Relaxed surfaces of Al5As3S3 (Cm)

Miller indices refer to the conventional cell with roughly a = 6.7 Å, b = 11.6 Å, c = 6.7 Å, beta = 109.5°. A slab's termination, or an adsorbate's site, needn't be the most stable one. Unless it was free, the lattice is the bulk crystal's, which may come from another functional.

A (010) slab (10 Al, 6 As and 6 S atoms), relaxed in r2SCAN:
22
Lattice="6.6706 0 0 -2.3215 6.3691 0 0 0 23.7274" pbc="T T F"
S 1.874 1.055 6.452
As 4.584 3.968 6.734
Al 2.514 2.914 7.406
Al -2.093 6.302 7.44
Al -1.087 3.134 8.813
As 5.238 0.755 8.93
S 1.137 3.884 8.946
Al 6.508 0.147 10.873
S 2.06 0.867 10.933
Al 2.149 3.172 10.885
As 4.43 4.056 10.853
S 5.396 0.867 12.794
Al 5.485 3.172 12.843
Al 3.172 0.147 12.854
As 1.095 4.056 12.874
As 1.903 0.755 14.798
S 4.472 3.884 14.782
Al 2.248 3.134 14.915
Al -0.821 2.914 16.321
Al 1.242 6.302 16.287
As 1.248 3.968 16.994
S 5.209 1.055 17.275

A (101) slab (30 Al, 18 As and 18 S atoms), relaxed in r2SCAN with the first 22 atoms held:
66
Lattice="11.0192 0 0 0 11.6513 0 0 0 23.8255" pbc="T T F"
As 4.244 0 10.816
S 9.469 0 10.961
Al 8.171 1.894 10.957
S 4.148 3.835 10.998
Al 8.084 5.826 10.991
S 4.148 7.817 10.998
Al 8.171 9.757 10.957
Al 2.829 1.906 11.077
As 9.584 3.867 11.082
As 9.584 7.785 11.082
Al 2.829 9.746 11.077
As 1.522 5.826 12.743
Al 5.363 0 12.919
S 1.426 1.991 12.926
Al 5.45 3.931 12.884
S 6.747 5.826 12.889
Al 5.45 7.72 12.884
S 1.426 9.66 12.926
As 6.862 1.959 13.01
Al 0.107 3.92 13.005
Al 0.107 7.731 13.005
As 6.862 9.692 13.01
S 3.563 0 6.473
As 9.656 0 6.882
As 4.213 3.812 7
As 4.213 7.839 7
S 9.596 3.823 7.118
S 9.596 7.828 7.118
Al 2.967 1.836 7.521
Al 2.967 9.815 7.521
Al 8.582 1.983 7.636
Al 8.582 9.668 7.636
Al 3.073 5.826 7.69
S 1.137 5.826 8.875
As 6.963 5.826 8.882
Al 10.83 3.938 8.958
Al 10.83 7.713 8.958
Al 10.831 0 9.054
S 6.838 1.938 9.068
Al 5.513 3.932 9.092
Al 5.513 7.719 9.092
S 6.838 9.713 9.068
As 1.254 1.976 9.192
As 1.254 9.676 9.192
As 9.697 0 14.633
S 4.009 0 14.816
S 9.665 3.88 14.819
Al 2.742 5.826 14.818
S 9.665 7.771 14.819
Al 2.73 1.918 14.875
Al 2.73 9.733 14.875
Al 8.295 1.9 15.04
As 4.204 3.88 14.973
As 4.204 7.772 14.973
Al 8.295 9.752 15.04
Al 0.318 3.804 16.271
Al 0.318 7.847 16.271
Al 0.249 0 16.352
Al 6.072 4.056 16.641
Al 6.072 7.596 16.641
S 7.075 2.1 16.843
S 1.285 5.826 16.758
S 7.075 9.552 16.843
As 1.556 1.947 17.048
As 1.556 9.704 17.048
As 6.803 5.826 17.908

A (110) slab (10 Al, 6 As and 6 S atoms), relaxed in r2SCAN with the first 8 atoms held:
22
Lattice="6.7129 0 0 -1.1535 6.6801 0 0 0 24.199" pbc="T T F"
Al 4.536 4.095 10.686
As 2.254 5.005 10.929
Al 3.381 0.718 11.524
S 1.149 1.388 11.72
Al 1.079 3.551 12.479
S 5.623 4.262 12.73
S 4.406 0.792 13.606
Al 4.504 2.983 14.274
S 2.047 5.788 6.971
S 1.138 2.427 8.038
Al 3.465 6.444 8.415
Al 1.121 4.555 8.578
As 5.629 5.593 9.089
Al 0.228 1.293 9.675
As 4.545 1.851 9.753
As 2.259 3.907 14.536
As 1.094 0.242 15.326
Al 2.212 6.253 15.331
Al 0.773 2.492 15.836
Al 5.207 5.503 16.505
As 5.328 3.114 16.582
S 3.312 6.307 17.235

A (13-3) slab (30 Al, 18 As and 18 S atoms), relaxed in r2SCAN with the first 22 atoms held:
66
Lattice="11.5565 0 0 -3.7166 10.9656 0 0 0 23.9366" pbc="T T F"
S 3.83 1.355 10.94
Al 2.017 2.805 10.903
Al -0.497 10.065 10.866
As 9.109 3.159 10.985
Al 7.07 4.492 11.039
As 2.442 5.153 10.987
As 7.853 6.79 10.967
S 1.402 8.734 10.989
Al 8.381 0.803 11.107
Al 5.879 8.214 11.086
S 6.547 10.41 11.117
Al 3.938 5.481 12.819
As 6.878 0.57 12.94
As 0.732 2.206 12.92
S 5.837 4.151 12.942
S 4.549 7.737 12.893
Al 2.736 9.187 12.856
As -1.729 9.541 12.938
Al 10.315 3.63 13.04
Al 7.789 10.874 12.992
S -0.574 5.827 13.07
Al 9.1 7.185 13.061
S 5.849 10.091 6.077
As 9.558 3.05 6.6
As 4.037 1.402 6.86
As 2.79 5.065 6.881
S 7.824 6.962 7.023
Al 8.899 0.927 7.198
Al 6.211 8.378 7.332
S 1.362 8.575 7.319
Al 2.175 2.823 7.504
Al -0.295 10.189 7.646
Al 1.061 6.352 7.863
Al 10.238 3.518 8.773
Al 9.03 7.32 8.853
As 7.192 0.467 8.975
Al 5.129 1.824 9.036
S -0.755 5.832 8.989
S 0.694 2.292 9.111
S 5.839 4.015 9.139
Al 3.925 5.317 9.094
As 4.644 7.708 9.06
Al 2.708 9.159 9.127
As -2.072 9.685 9.054
Al 8.349 0.885 14.833
S 9 3.143 14.849
As 1.432 8.551 14.833
S 3.854 1.301 14.893
Al 7.164 4.555 14.884
As 2.644 4.932 14.869
As 7.512 6.962 14.89
Al -0.446 10.08 14.939
S 6.58 10.508 14.901
Al 0.603 6.249 15.027
Al 1.867 2.588 15.147
Al 5.541 1.826 16.302
Al -2.186 7.364 16.253
Al 0.317 0.337 16.37
Al 4.249 5.564 16.522
Al 3.116 9.107 16.472
S -1.824 9.595 16.735
S -0.546 6.119 16.921
As 6.044 4.055 17.016
As 7.345 0.414 17.051
As 0.715 2.408 17.196
S 4.296 7.551 17.472
